Relaxed structures from a DFT study of an adatom of O on free-standing monolayer WSi2N4

They can include metastable forms and reference structures, such as a clean host or a free molecule. Learned potentials proposed many of the starting structures, and made any amorphous part.

A slab (N144OSi72W36, charge -2), relaxed in r2SCAN+rVV10:
253
Lattice="17.354 0 0 -8.677 15.029 0 0 0 23" pbc="T T F"
N 1.452 0.832 6.834
N 15.902 0.832 6.833
N 0 3.346 6.832
N -1.446 5.846 6.85
N 1.447 5.846 6.85
N 7.231 5.845 6.85
N 10.123 5.845 6.85
N 2.893 8.35 6.849
N 5.785 8.35 6.85
N 8.677 8.35 6.85
N 0 8.35 6.849
N -1.446 10.855 6.849
N 1.446 10.854 6.849
N 4.339 10.854 6.85
N 0 13.359 6.85
N 2.892 13.359 6.85
N 4.34 0.834 6.852
N 7.231 0.835 6.851
N 10.123 0.835 6.85
N 13.014 0.834 6.85
N 2.893 3.34 6.853
N 5.784 3.34 6.852
N 8.677 3.34 6.85
N 11.57 3.34 6.851
N 14.462 3.34 6.852
N 4.338 5.844 6.852
N 13.016 5.844 6.851
N -2.892 8.35 6.85
N 11.569 8.35 6.85
N -4.338 10.854 6.851
N 7.231 10.855 6.852
N 10.123 10.855 6.853
N -5.783 13.358 6.852
N -2.892 13.359 6.851
N 5.784 13.358 6.85
N 8.677 13.359 6.853
Si 0 1.67 7.329
Si 2.89 1.669 7.365
Si 5.783 1.669 7.361
Si 8.677 1.669 7.357
Si 11.572 1.669 7.359
Si 14.465 1.669 7.364
Si -1.444 4.173 7.364
Si 1.444 4.173 7.364
Si 4.336 4.173 7.363
Si 7.23 4.174 7.357
Si 10.125 4.174 7.357
Si 13.019 4.173 7.362
Si -2.89 6.678 7.359
Si 0 6.678 7.36
Si 2.891 6.678 7.359
Si 5.783 6.679 7.357
Si 8.677 6.68 7.356
Si 11.571 6.679 7.357
Si -4.338 9.185 7.357
Si -1.446 9.184 7.357
Si 1.446 9.184 7.356
Si 4.338 9.185 7.356
Si 7.231 9.186 7.357
Si 10.124 9.186 7.358
Si -5.785 11.692 7.361
Si -2.893 11.69 7.358
Si 0 11.689 7.356
Si 2.893 11.69 7.357
Si 5.785 11.692 7.36
Si 8.677 11.693 7.363
Si -7.231 14.197 7.366
Si -4.34 14.195 7.362
Si -1.447 14.194 7.358
Si 1.447 14.194 7.357
Si 4.34 14.195 7.36
Si 7.231 14.197 7.364
N 0 1.67 9.042
N 2.892 1.666 9.088
N 5.783 1.669 9.087
N 8.677 1.669 9.085
N 11.571 1.669 9.086
N 14.463 1.667 9.087
N -1.443 4.176 9.086
N 1.443 4.176 9.086
N 4.338 4.174 9.089
N 7.23 4.175 9.085
N 10.124 4.175 9.085
N 13.017 4.174 9.088
N -2.891 6.679 9.086
N 0 6.68 9.086
N 2.891 6.679 9.086
N 5.784 6.679 9.085
N 8.677 6.68 9.084
N 11.57 6.679 9.085
N -4.338 9.185 9.085
N -1.446 9.185 9.085
N 1.446 9.185 9.085
N 4.338 9.185 9.084
N 7.231 9.185 9.085
N 10.123 9.185 9.086
N -5.785 11.691 9.088
N -2.892 11.689 9.086
N 0 11.689 9.085
N 2.892 11.689 9.085
N 5.785 11.691 9.086
N 8.677 11.691 9.089
N -7.228 14.196 9.088
N -4.338 14.194 9.088
N -1.446 14.194 9.086
N 1.446 14.194 9.085
N 4.338 14.194 9.087
N 7.228 14.196 9.087
W 0 0.032 10.335
W 2.888 0.003 10.344
W 5.783 0 10.34
W 8.677 0 10.338
W 11.571 0 10.338
W 14.466 0.003 10.343
W -1.419 2.489 10.335
W 1.419 2.489 10.335
W 4.332 2.503 10.343
W 7.229 2.504 10.337
W 10.125 2.504 10.337
W 13.022 2.504 10.342
W -2.888 5.005 10.342
W 0 5.005 10.343
W 2.888 5.005 10.342
W 5.782 5.008 10.338
W 8.677 5.009 10.336
W 11.572 5.008 10.338
W -4.337 7.513 10.337
W -1.445 7.513 10.338
W 1.446 7.513 10.338
W 4.337 7.513 10.337
W 7.23 7.515 10.336
W 10.124 7.515 10.337
W -5.785 10.021 10.338
W -2.892 10.019 10.338
W 0 10.019 10.337
W 2.892 10.019 10.337
W 5.785 10.021 10.337
W 8.677 10.022 10.338
W -7.233 12.531 10.344
W -4.34 12.526 10.34
W -1.446 12.524 10.338
W 1.446 12.524 10.337
W 4.34 12.526 10.338
W 7.233 12.531 10.343
N 0.001 1.67 11.505
N 2.878 1.666 11.599
N 5.786 1.67 11.589
N 8.677 1.67 11.587
N 11.568 1.67 11.588
N 14.476 1.667 11.598
N -1.436 4.165 11.598
N 1.436 4.165 11.598
N 4.337 4.174 11.59
N 7.231 4.175 11.587
N 10.123 4.175 11.587
N 13.017 4.174 11.59
N -2.893 6.681 11.588
N 0 6.682 11.588
N 2.893 6.681 11.587
N 5.784 6.68 11.587
N 8.677 6.68 11.587
N 11.57 6.68 11.587
N -4.338 9.184 11.588
N -1.446 9.185 11.588
N 1.446 9.185 11.588
N 4.338 9.184 11.587
N 7.231 9.184 11.587
N 10.123 9.184 11.588
N -5.784 11.688 11.589
N -2.892 11.689 11.589
N 0 11.689 11.588
N 2.892 11.689 11.588
N 5.784 11.688 11.588
N 8.677 11.691 11.591
N -7.235 14.209 11.599
N -4.336 14.193 11.59
N -1.445 14.194 11.589
N 1.446 14.194 11.588
N 4.336 14.193 11.588
N 7.235 14.208 11.598
Si 2.835 1.661 13.342
Si 5.77 1.667 13.322
Si 8.677 1.668 13.321
Si 11.584 1.667 13.321
Si 14.519 1.662 13.341
Si -1.41 4.129 13.341
Si 1.41 4.13 13.341
Si 4.321 4.165 13.325
Si 7.226 4.172 13.32
Si 10.128 4.172 13.32
Si 13.033 4.165 13.325
Si -2.882 6.668 13.321
Si 0 6.664 13.326
Si 2.883 6.668 13.321
Si 5.78 6.677 13.32
Si 8.677 6.679 13.319
Si 11.575 6.677 13.32
Si -4.337 9.185 13.321
Si -1.445 9.18 13.322
Si 1.445 9.18 13.321
Si 4.337 9.185 13.32
Si 7.231 9.19 13.32
Si 10.123 9.19 13.32
Si -5.79 11.704 13.323
Si -2.896 11.692 13.323
Si 0 11.689 13.321
Si 2.896 11.692 13.321
Si 5.79 11.703 13.321
Si 8.677 11.709 13.325
Si -7.252 14.248 13.342
Si -4.352 14.202 13.328
Si -1.45 14.196 13.323
Si 1.45 14.196 13.322
Si 4.352 14.202 13.326
Si 7.252 14.248 13.341
N 4.332 0.839 13.813
N 7.229 0.837 13.819
N 10.125 0.836 13.819
N 13.022 0.839 13.811
N 2.888 3.338 13.825
N 5.782 3.34 13.819
N 8.677 3.34 13.819
N 11.572 3.34 13.818
N 14.466 3.337 13.824
N -1.446 5.837 13.811
N 1.446 5.838 13.811
N 4.337 5.843 13.818
N 7.231 5.844 13.818
N 10.124 5.844 13.818
N 13.017 5.842 13.818
N -2.893 8.347 13.819
N 0 8.347 13.82
N 2.893 8.347 13.818
N 5.785 8.349 13.818
N 8.677 8.35 13.819
N 11.569 8.349 13.819
N -4.341 10.855 13.82
N -1.447 10.854 13.82
N 1.447 10.854 13.819
N 4.34 10.855 13.819
N 7.232 10.856 13.818
N 10.122 10.856 13.819
N -5.791 13.363 13.812
N -2.894 13.36 13.821
N 0 13.36 13.82
N 2.894 13.36 13.82
N 5.791 13.362 13.811
N 8.677 13.365 13.824
N 1.453 0.831 13.909
N 15.901 0.831 13.907
N -0.001 3.349 13.907
Si -0.001 1.671 14.631
O -0.001 1.673 16.168

A slab (N144OSi72W36, charge -2), relaxed in HSE06:
253
Lattice="17.3367 0 0 -8.6683 15.014 0 0 0 23" pbc="T T F"
N 1.451 0.831 6.838
N 15.886 0.831 6.838
N 0 3.343 6.838
N 4.336 0.833 6.859
N 7.224 0.834 6.861
N 10.113 0.834 6.861
N 13.001 0.833 6.859
N 2.89 3.337 6.86
N 5.779 3.336 6.862
N 8.668 3.337 6.861
N 11.558 3.336 6.862
N 14.447 3.337 6.86
N -1.445 5.84 6.859
N 1.445 5.84 6.859
N 4.334 5.838 6.862
N 7.224 5.839 6.861
N 10.113 5.839 6.861
N 13.003 5.838 6.862
N -2.89 8.341 6.861
N 0 8.342 6.86
N 2.89 8.341 6.861
N 5.779 8.341 6.861
N 8.668 8.341 6.861
N 11.558 8.341 6.861
N -4.334 10.843 6.861
N -1.445 10.843 6.86
N 1.445 10.843 6.86
N 4.334 10.843 6.861
N 7.224 10.844 6.862
N 10.113 10.844 6.862
N -5.778 13.345 6.859
N -2.889 13.346 6.86
N 0 13.346 6.86
N 2.889 13.345 6.86
N 5.778 13.345 6.859
N 8.668 13.346 6.86
Si 0 1.668 7.334
Si 2.887 1.667 7.372
Si 5.776 1.667 7.37
Si 8.668 1.668 7.368
Si 11.56 1.667 7.37
Si 14.45 1.667 7.372
Si -1.442 4.169 7.372
Si 1.442 4.169 7.372
Si 4.331 4.169 7.372
Si 7.222 4.17 7.368
Si 10.114 4.17 7.368
Si 13.006 4.169 7.372
Si -2.887 6.671 7.37
Si 0 6.671 7.37
Si 2.887 6.671 7.37
Si 5.777 6.672 7.368
Si 8.668 6.673 7.367
Si 11.559 6.672 7.368
Si -4.334 9.176 7.368
Si -1.444 9.174 7.368
Si 1.444 9.174 7.368
Si 4.334 9.176 7.368
Si 7.223 9.177 7.368
Si 10.113 9.177 7.368
Si -5.779 11.68 7.37
Si -2.89 11.678 7.368
Si 0 11.678 7.367
Si 2.89 11.678 7.368
Si 5.779 11.68 7.37
Si 8.668 11.681 7.372
Si -7.224 14.183 7.372
Si -4.336 14.181 7.37
Si -1.446 14.18 7.368
Si 1.446 14.18 7.368
Si 4.336 14.181 7.37
Si 7.224 14.183 7.372
N 0 1.668 9.047
N 2.889 1.665 9.094
N 5.777 1.668 9.096
N 8.668 1.668 9.095
N 11.559 1.668 9.096
N 14.448 1.665 9.094
N -1.441 4.172 9.094
N 1.441 4.172 9.094
N 4.333 4.17 9.098
N 7.223 4.17 9.095
N 10.114 4.17 9.095
N 13.003 4.17 9.097
N -2.888 6.672 9.096
N 0 6.673 9.096
N 2.888 6.672 9.096
N 5.778 6.673 9.095
N 8.668 6.673 9.095
N 11.558 6.673 9.095
N -4.334 9.176 9.095
N -1.444 9.176 9.095
N 1.444 9.176 9.095
N 4.334 9.176 9.095
N 7.224 9.176 9.095
N 10.113 9.176 9.095
N -5.779 11.679 9.096
N -2.889 11.678 9.095
N 0 11.678 9.095
N 2.889 11.678 9.095
N 5.779 11.679 9.096
N 8.668 11.679 9.098
N -7.221 14.182 9.094
N -4.334 14.18 9.096
N -1.445 14.18 9.095
N 1.445 14.179 9.095
N 4.334 14.18 9.096
N 7.221 14.182 9.094
W 0 0.031 10.332
W 2.885 0.003 10.343
W 5.777 0 10.339
W 8.668 0 10.338
W 11.56 0 10.339
W 14.452 0.003 10.343
W -1.418 2.487 10.332
W 1.418 2.487 10.332
W 4.327 2.501 10.343
W 7.222 2.502 10.338
W 10.115 2.502 10.338
W 13.009 2.501 10.342
W -2.885 4.999 10.342
W 0 4.999 10.343
W 2.885 4.999 10.343
W 5.776 5.003 10.339
W 8.668 5.004 10.338
W 11.56 5.003 10.339
W -4.333 7.506 10.338
W -1.444 7.505 10.339
W 1.444 7.505 10.339
W 4.333 7.506 10.338
W 7.223 7.507 10.338
W 10.113 7.507 10.338
W -5.779 10.011 10.338
W -2.889 10.009 10.338
W 0 10.009 10.339
W 2.889 10.009 10.338
W 5.779 10.011 10.338
W 8.668 10.012 10.339
W -7.226 12.518 10.343
W -4.336 12.513 10.339
W -1.445 12.512 10.339
W 1.445 12.512 10.339
W 4.336 12.513 10.339
W 7.226 12.518 10.343
N 0 1.668 11.493
N 2.874 1.665 11.589
N 5.78 1.669 11.58
N 8.668 1.668 11.58
N 11.557 1.669 11.58
N 14.463 1.665 11.589
N -1.434 4.159 11.589
N 1.434 4.159 11.589
N 4.333 4.17 11.582
N 7.224 4.17 11.58
N 10.113 4.17 11.58
N 13.004 4.17 11.582
N -2.89 6.674 11.58
N 0 6.675 11.58
N 2.89 6.674 11.58
N 5.779 6.673 11.58
N 8.668 6.673 11.58
N 11.558 6.673 11.58
N -4.334 9.175 11.58
N -1.445 9.176 11.581
N 1.445 9.176 11.581
N 4.334 9.175 11.58
N 7.223 9.175 11.58
N 10.113 9.175 11.58
N -5.779 11.677 11.58
N -2.889 11.677 11.581
N 0 11.678 11.581
N 2.889 11.677 11.581
N 5.779 11.677 11.58
N 8.668 11.679 11.582
N -7.229 14.195 11.589
N -4.332 14.179 11.58
N -1.444 14.18 11.581
N 1.444 14.18 11.58
N 4.332 14.179 11.58
N 7.229 14.195 11.589
Si 2.832 1.66 13.333
Si 5.764 1.666 13.313
Si 8.668 1.667 13.312
Si 11.573 1.666 13.313
Si 14.505 1.66 13.333
Si -1.408 4.125 13.333
Si 1.408 4.125 13.333
Si 4.317 4.161 13.316
Si 7.219 4.167 13.312
Si 10.118 4.167 13.312
Si 13.02 4.161 13.316
Si -2.88 6.661 13.313
Si 0 6.657 13.317
Si 2.88 6.661 13.313
Si 5.774 6.67 13.312
Si 8.668 6.673 13.311
Si 11.563 6.67 13.312
Si -4.333 9.176 13.312
Si -1.444 9.171 13.314
Si 1.444 9.171 13.314
Si 4.333 9.176 13.313
Si 7.223 9.181 13.312
Si 10.113 9.181 13.312
Si -5.784 11.692 13.313
Si -2.893 11.68 13.314
Si 0 11.678 13.313
Si 2.893 11.68 13.314
Si 5.784 11.692 13.313
Si 8.668 11.698 13.316
Si -7.245 14.234 13.333
Si -4.348 14.188 13.318
Si -1.449 14.182 13.314
Si 1.449 14.182 13.314
Si 4.348 14.188 13.317
Si 7.245 14.234 13.333
N 4.328 0.838 13.803
N 7.222 0.836 13.811
N 10.115 0.836 13.81
N 13.009 0.838 13.803
N 2.885 3.334 13.815
N 5.776 3.337 13.81
N 8.668 3.337 13.81
N 11.56 3.337 13.81
N 14.452 3.334 13.815
N -1.445 5.831 13.803
N 1.445 5.831 13.802
N 4.333 5.837 13.81
N 7.223 5.839 13.81
N 10.114 5.838 13.81
N 13.004 5.836 13.81
N -2.89 8.339 13.811
N 0 8.338 13.811
N 2.89 8.339 13.811
N 5.779 8.341 13.81
N 8.668 8.342 13.81
N 11.557 8.341 13.81
N -4.337 10.844 13.811
N -1.446 10.843 13.812
N 1.446 10.843 13.812
N 4.337 10.844 13.811
N 7.225 10.846 13.81
N 10.112 10.846 13.81
N -5.786 13.349 13.802
N -2.892 13.347 13.811
N 0 13.347 13.812
N 2.892 13.347 13.811
N 5.786 13.349 13.803
N 8.668 13.351 13.815
N 1.453 0.829 13.904
N 15.884 0.83 13.904
N 0 3.346 13.904
Si 0 1.668 14.628
O 0.001 1.668 16.162

A slab (N144OSi72W36, charge +1, net moment 1 μB), relaxed in HSE06:
253
Lattice="17.3367 0 0 -8.6683 15.014 0 0 0 23" pbc="T T F"
N 15.891 0.842 6.948
N 5.772 13.343 6.948
N 8.673 13.343 6.947
N 1.442 0.834 6.97
N 4.332 0.835 6.971
N 7.222 0.836 6.968
N 10.113 0.835 6.97
N 13.002 0.834 6.969
N -0.001 3.338 6.969
N 2.888 3.336 6.971
N 5.777 3.337 6.968
N 8.667 3.337 6.968
N 11.557 3.336 6.97
N 14.446 3.339 6.968
N -1.446 5.84 6.965
N 1.444 5.839 6.969
N 4.334 5.839 6.969
N 7.222 5.84 6.968
N 10.111 5.839 6.968
N 13.001 5.839 6.967
N -2.89 8.342 6.964
N -0.001 8.342 6.964
N 2.889 8.341 6.969
N 5.778 8.343 6.971
N 8.666 8.343 6.971
N 11.556 8.342 6.967
N -4.334 10.844 6.964
N -1.446 10.844 6.964
N 1.443 10.844 6.965
N 4.332 10.843 6.969
N 7.222 10.846 6.97
N 10.113 10.843 6.968
N -5.779 13.346 6.968
N -2.891 13.347 6.967
N -0.001 13.347 6.967
N 2.887 13.346 6.968
Si 7.223 14.18 7.411
Si -0.003 1.669 7.452
Si 2.887 1.668 7.456
Si 5.777 1.67 7.454
Si 8.667 1.67 7.454
Si 11.558 1.668 7.455
Si 14.448 1.67 7.451
Si -1.446 4.173 7.451
Si 1.444 4.171 7.455
Si 4.333 4.171 7.455
Si 7.222 4.171 7.454
Si 10.111 4.171 7.454
Si 13.001 4.172 7.453
Si -2.891 6.674 7.451
Si -0.001 6.674 7.452
Si 2.889 6.673 7.454
Si 5.778 6.673 7.455
Si 8.666 6.673 7.454
Si 11.556 6.673 7.453
Si -4.335 9.175 7.451
Si -1.446 9.176 7.45
Si 1.443 9.175 7.452
Si 4.333 9.176 7.455
Si 7.222 9.178 7.456
Si 10.112 9.175 7.454
Si -5.778 11.677 7.45
Si -2.89 11.678 7.451
Si -0.002 11.678 7.451
Si 2.887 11.677 7.451
Si 5.776 11.68 7.452
Si 8.669 11.679 7.451
Si -7.225 14.179 7.451
Si -4.335 14.181 7.454
Si -1.446 14.181 7.453
Si 1.443 14.181 7.453
Si 4.333 14.179 7.451
N 7.223 14.18 9.139
N -0.005 1.674 9.193
N 2.883 1.667 9.196
N 5.776 1.669 9.192
N 8.668 1.669 9.191
N 11.56 1.667 9.194
N 14.449 1.675 9.191
N -1.446 4.177 9.19
N 1.442 4.172 9.194
N 4.332 4.171 9.192
N 7.222 4.172 9.192
N 10.112 4.171 9.191
N 13.002 4.173 9.192
N -2.89 6.676 9.188
N -0.001 6.676 9.189
N 2.888 6.674 9.191
N 5.778 6.675 9.192
N 8.666 6.675 9.192
N 11.557 6.674 9.19
N -4.333 9.175 9.188
N -1.446 9.176 9.188
N 1.441 9.175 9.189
N 4.332 9.177 9.194
N 7.222 9.181 9.196
N 10.113 9.176 9.192
N -5.774 11.675 9.189
N -2.888 11.677 9.188
N -0.003 11.677 9.188
N 2.883 11.675 9.19
N 5.771 11.679 9.193
N 8.674 11.678 9.192
N -7.221 14.175 9.192
N -4.334 14.179 9.193
N -1.446 14.18 9.19
N 1.443 14.179 9.192
N 4.33 14.175 9.191
W 5.78 0 10.429
W 8.665 0 10.429
W -1.446 2.513 10.427
W 1.436 2.506 10.432
W 4.329 2.501 10.431
W 7.222 2.503 10.431
W 10.116 2.501 10.43
W 13.007 2.507 10.429
W -2.891 5.01 10.428
W -0.002 5.01 10.429
W 2.888 5.007 10.43
W 5.777 5.006 10.431
W 8.667 5.006 10.431
W 11.556 5.007 10.429
W -4.334 7.508 10.428
W -1.446 7.51 10.428
W 1.442 7.509 10.429
W 4.332 7.507 10.43
W 7.222 7.513 10.431
W 10.113 7.506 10.429
W -5.775 10.007 10.427
W -2.888 10.009 10.428
W -0.003 10.009 10.428
W 2.884 10.008 10.429
W 5.772 10.015 10.432
W 8.673 10.013 10.43
W -7.215 12.507 10.426
W -4.331 12.51 10.427
W -1.446 12.51 10.428
W 1.439 12.51 10.428
W 4.324 12.508 10.428
W 7.223 12.536 10.421
W -5.78 15.008 10.43
W 2.888 15.008 10.429
W 5.798 15.003 10.419
W 8.647 15.003 10.421
N 7.222 14.181 11.542
N -0.017 1.664 11.666
N 2.882 1.665 11.668
N 5.777 1.668 11.669
N 8.668 1.668 11.668
N 11.563 1.665 11.666
N 14.457 1.666 11.661
N -1.446 4.178 11.664
N 1.442 4.173 11.665
N 4.331 4.171 11.67
N 7.222 4.171 11.67
N 10.113 4.171 11.668
N 13.002 4.174 11.663
N -2.89 6.676 11.668
N -0.002 6.676 11.668
N 2.887 6.674 11.669
N 5.777 6.675 11.67
N 8.667 6.675 11.669
N 11.557 6.673 11.668
N -4.333 9.175 11.668
N -1.446 9.176 11.668
N 1.441 9.175 11.668
N 4.33 9.176 11.665
N 7.223 9.184 11.668
N 10.115 9.175 11.664
N -5.773 11.674 11.663
N -2.888 11.677 11.668
N -0.003 11.677 11.668
N 2.882 11.675 11.664
N 5.774 11.694 11.666
N 8.672 11.69 11.661
N -7.233 14.17 11.661
N -4.333 14.178 11.664
N -1.446 14.18 11.668
N 1.442 14.179 11.663
N 4.341 14.172 11.661
Si -0.019 1.644 13.409
Si 14.457 1.646 13.401
Si 2.882 1.666 13.408
Si 5.776 1.669 13.407
Si 8.668 1.669 13.407
Si 11.561 1.666 13.406
Si -1.447 4.165 13.405
Si 1.439 4.166 13.405
Si 4.331 4.17 13.408
Si 7.222 4.171 13.408
Si 10.113 4.17 13.407
Si 13.004 4.166 13.403
Si -2.89 6.672 13.406
Si -0.001 6.672 13.407
Si 2.888 6.674 13.407
Si 5.778 6.675 13.408
Si 8.667 6.675 13.407
Si 11.557 6.672 13.406
Si -4.335 9.176 13.406
Si -1.445 9.176 13.407
Si 1.445 9.177 13.407
Si 4.336 9.183 13.405
Si 7.222 9.183 13.408
Si 10.111 9.178 13.403
Si -5.782 11.679 13.404
Si -2.891 11.678 13.406
Si 0.001 11.679 13.406
Si 2.893 11.682 13.405
Si 5.79 11.706 13.41
Si 8.659 11.691 13.401
Si -7.24 14.182 13.401
Si -4.338 14.18 13.403
Si -1.445 14.181 13.406
Si 1.449 14.18 13.403
Si 4.358 14.182 13.401
N 1.437 0.83 13.889
N 4.33 0.834 13.888
N 7.222 0.835 13.891
N 10.114 0.835 13.888
N 13.005 0.833 13.888
N -0.004 3.327 13.878
N 2.886 3.334 13.889
N 5.777 3.337 13.892
N 8.667 3.337 13.892
N 11.558 3.335 13.888
N 14.446 3.327 13.876
N -1.446 5.836 13.89
N 1.443 5.836 13.889
N 4.333 5.84 13.892
N 7.222 5.84 13.892
N 10.112 5.839 13.891
N 13.002 5.836 13.888
N -2.89 8.341 13.891
N 0 8.341 13.891
N 2.891 8.344 13.889
N 5.779 8.345 13.889
N 8.666 8.345 13.888
N 11.556 8.342 13.889
N -4.336 10.845 13.889
N -1.445 10.844 13.891
N 1.447 10.846 13.89
N 10.108 10.846 13.876
N 4.341 10.851 13.878
N 7.223 10.852 13.889
N -5.784 13.349 13.876
N -2.891 13.347 13.889
N 0.002 13.348 13.888
N 8.684 13.336 13.935
N 2.897 13.351 13.876
N 15.882 0.841 13.955
N 5.768 13.351 13.956
Si 7.237 14.173 14.436
O 7.476 14.037 16.053

A slab (N144OSi72W36, net moment 2 μB), relaxed in HSE06:
253
Lattice="17.3367 0 0 -8.6683 15.014 0 0 0 23" pbc="T T F"
N 1.444 0.833 6.972
N 4.333 0.834 6.973
N 7.224 0.834 6.972
N 10.114 0.834 6.973
N 13.003 0.833 6.972
N 15.892 0.841 6.951
N 0 3.338 6.969
N 2.889 3.335 6.973
N 5.779 3.336 6.971
N 8.668 3.336 6.971
N 11.558 3.335 6.973
N 14.447 3.338 6.969
N -1.445 5.84 6.967
N 1.445 5.839 6.97
N 4.335 5.838 6.971
N 7.224 5.838 6.971
N 10.113 5.838 6.971
N 13.002 5.839 6.97
N -2.889 8.341 6.968
N 0 8.341 6.968
N 2.89 8.341 6.97
N 5.779 8.341 6.972
N 8.668 8.341 6.972
N 11.558 8.341 6.97
N -4.333 10.843 6.968
N -1.445 10.844 6.968
N 1.444 10.843 6.968
N 4.333 10.842 6.969
N 7.224 10.844 6.971
N 10.114 10.842 6.969
N -5.778 13.345 6.97
N -2.89 13.346 6.971
N 0 13.346 6.971
N 2.888 13.345 6.97
N 5.773 13.343 6.952
N 8.674 13.343 6.952
Si 7.224 14.18 7.426
Si -0.002 1.669 7.462
Si 2.888 1.667 7.466
Si 5.778 1.668 7.465
Si 8.669 1.668 7.465
Si 11.559 1.667 7.466
Si 14.449 1.669 7.462
Si -1.445 4.172 7.461
Si 1.445 4.17 7.464
Si 4.334 4.17 7.465
Si 7.224 4.17 7.464
Si 10.113 4.17 7.465
Si 13.003 4.17 7.464
Si -2.89 6.673 7.462
Si 0 6.673 7.462
Si 2.89 6.673 7.463
Si 5.779 6.673 7.464
Si 8.668 6.673 7.464
Si 11.557 6.673 7.463
Si -4.334 9.175 7.462
Si -1.445 9.175 7.461
Si 1.444 9.175 7.462
Si 4.334 9.175 7.463
Si 7.224 9.177 7.465
Si 10.113 9.175 7.463
Si -5.778 11.677 7.462
Si -2.889 11.677 7.463
Si 0 11.677 7.463
Si 2.888 11.677 7.462
Si 5.778 11.679 7.462
Si 8.67 11.679 7.462
Si -7.224 14.178 7.463
Si -4.335 14.18 7.465
Si -1.445 14.18 7.465
Si 1.445 14.18 7.465
Si 4.335 14.178 7.463
N -0.004 1.674 9.197
N 2.886 1.666 9.201
N 5.778 1.668 9.199
N 8.669 1.668 9.199
N 11.561 1.666 9.201
N 14.451 1.674 9.197
N -1.445 4.176 9.195
N 1.444 4.171 9.198
N 4.334 4.169 9.198
N 7.224 4.17 9.198
N 10.113 4.169 9.198
N 13.003 4.171 9.198
N -2.889 6.675 9.195
N 0 6.675 9.195
N 2.889 6.673 9.196
N 5.779 6.673 9.198
N 8.668 6.673 9.198
N 11.558 6.673 9.196
N -4.333 9.174 9.195
N -1.445 9.175 9.195
N 1.443 9.174 9.195
N 4.333 9.175 9.198
N 7.224 9.178 9.199
N 10.114 9.175 9.198
N -5.775 11.675 9.196
N -2.888 11.677 9.196
N -0.002 11.677 9.196
N 2.885 11.675 9.196
N 5.772 11.678 9.196
N 8.675 11.678 9.196
N -7.221 14.174 9.198
N -4.335 14.179 9.2
N -1.445 14.18 9.198
N 1.445 14.179 9.2
N 4.331 14.174 9.198
N 7.223 14.18 9.15
W 5.779 -0.001 10.439
W 8.668 -0.001 10.439
W -1.445 2.51 10.435
W 1.44 2.504 10.439
W 4.331 2.5 10.44
W 7.224 2.501 10.44
W 10.116 2.5 10.44
W 13.007 2.504 10.439
W -2.89 5.008 10.437
W 0 5.008 10.437
W 2.89 5.005 10.438
W 5.779 5.004 10.439
W 8.668 5.004 10.439
W 11.557 5.005 10.438
W -4.334 7.508 10.437
W -1.445 7.508 10.437
W 1.444 7.508 10.437
W 4.334 7.506 10.438
W 7.224 7.51 10.439
W 10.113 7.506 10.438
W -5.777 10.008 10.437
W -2.889 10.009 10.438
W -0.001 10.009 10.438
W 2.887 10.008 10.437
W 5.775 10.012 10.438
W 8.672 10.013 10.438
W -7.219 12.508 10.437
W -4.332 12.51 10.438
W -1.445 12.511 10.439
W 1.442 12.51 10.438
W 4.329 12.508 10.437
W 7.224 12.534 10.429
W -5.782 15.009 10.441
W 2.892 15.009 10.441
W 5.799 15.002 10.431
W 8.648 15.002 10.43
N 7.224 14.18 11.57
N -0.013 1.665 11.676
N 2.884 1.665 11.68
N 5.778 1.667 11.681
N 8.669 1.667 11.681
N 11.563 1.665 11.68
N 14.46 1.665 11.676
N -1.445 4.176 11.676
N 1.444 4.173 11.676
N 4.333 4.17 11.68
N 7.224 4.17 11.681
N 10.114 4.17 11.68
N 13.003 4.173 11.676
N -2.889 6.675 11.679
N 0 6.675 11.679
N 2.889 6.673 11.679
N 5.779 6.674 11.68
N 8.668 6.674 11.68
N 11.558 6.673 11.679
N -4.333 9.175 11.679
N -1.445 9.175 11.679
N 1.443 9.175 11.679
N 4.333 9.174 11.676
N 7.224 9.181 11.678
N 10.114 9.174 11.676
N -5.775 11.675 11.676
N -2.888 11.676 11.68
N -0.001 11.676 11.68
N 2.885 11.675 11.676
N 5.777 11.689 11.675
N 8.67 11.689 11.675
N -7.237 14.17 11.68
N -4.334 14.178 11.678
N -1.445 14.179 11.68
N 1.444 14.178 11.678
N 4.347 14.17 11.68
Si -0.005 1.656 13.409
Si 2.883 1.664 13.416
Si 5.777 1.667 13.416
Si 8.67 1.667 13.416
Si 11.564 1.664 13.416
Si 14.452 1.656 13.408
Si -1.445 4.168 13.412
Si 1.443 4.169 13.412
Si 4.333 4.169 13.415
Si 7.224 4.17 13.416
Si 10.114 4.169 13.415
Si 13.004 4.169 13.412
Si -2.89 6.673 13.414
Si 0 6.673 13.414
Si 2.89 6.674 13.414
Si 5.779 6.674 13.414
Si 8.668 6.674 13.414
Si 11.557 6.674 13.414
Si -4.336 9.177 13.414
Si -1.445 9.176 13.414
Si 1.446 9.177 13.414
Si 4.337 9.181 13.411
Si 7.224 9.18 13.414
Si 10.11 9.181 13.411
Si -5.785 11.68 13.413
Si -2.891 11.678 13.415
Si 0.002 11.678 13.415
Si 2.895 11.68 13.413
Si 5.792 11.697 13.409
Si 8.655 11.697 13.409
Si -7.253 14.176 13.418
Si -4.341 14.178 13.413
Si -1.445 14.179 13.415
Si 1.452 14.178 13.413
Si 4.363 14.176 13.417
N 1.438 0.831 13.905
N 4.331 0.833 13.905
N 7.224 0.834 13.907
N 10.116 0.833 13.905
N 13.009 0.831 13.905
N 0.001 3.333 13.894
N 2.887 3.334 13.904
N 5.778 3.336 13.907
N 8.669 3.336 13.907
N 11.56 3.334 13.904
N 14.447 3.333 13.894
N -1.445 5.838 13.904
N 1.445 5.839 13.904
N 4.334 5.839 13.905
N 7.224 5.839 13.906
N 10.113 5.839 13.905
N 13.002 5.839 13.904
N -2.89 8.342 13.906
N 0.001 8.342 13.906
N 2.892 8.343 13.904
N 5.78 8.343 13.903
N 8.667 8.343 13.903
N 11.555 8.343 13.904
N -4.337 10.845 13.905
N -1.445 10.844 13.906
N 1.448 10.845 13.905
N 4.342 10.848 13.893
N 7.224 10.847 13.904
N 10.105 10.847 13.893
N -5.788 13.348 13.896
N -2.892 13.347 13.905
N 0.003 13.347 13.905
N 2.898 13.348 13.896
N 15.892 0.858 13.951
N 5.774 13.332 13.973
N 8.673 13.332 13.973
Si 7.224 14.195 14.431
O 7.222 14.479 16.049
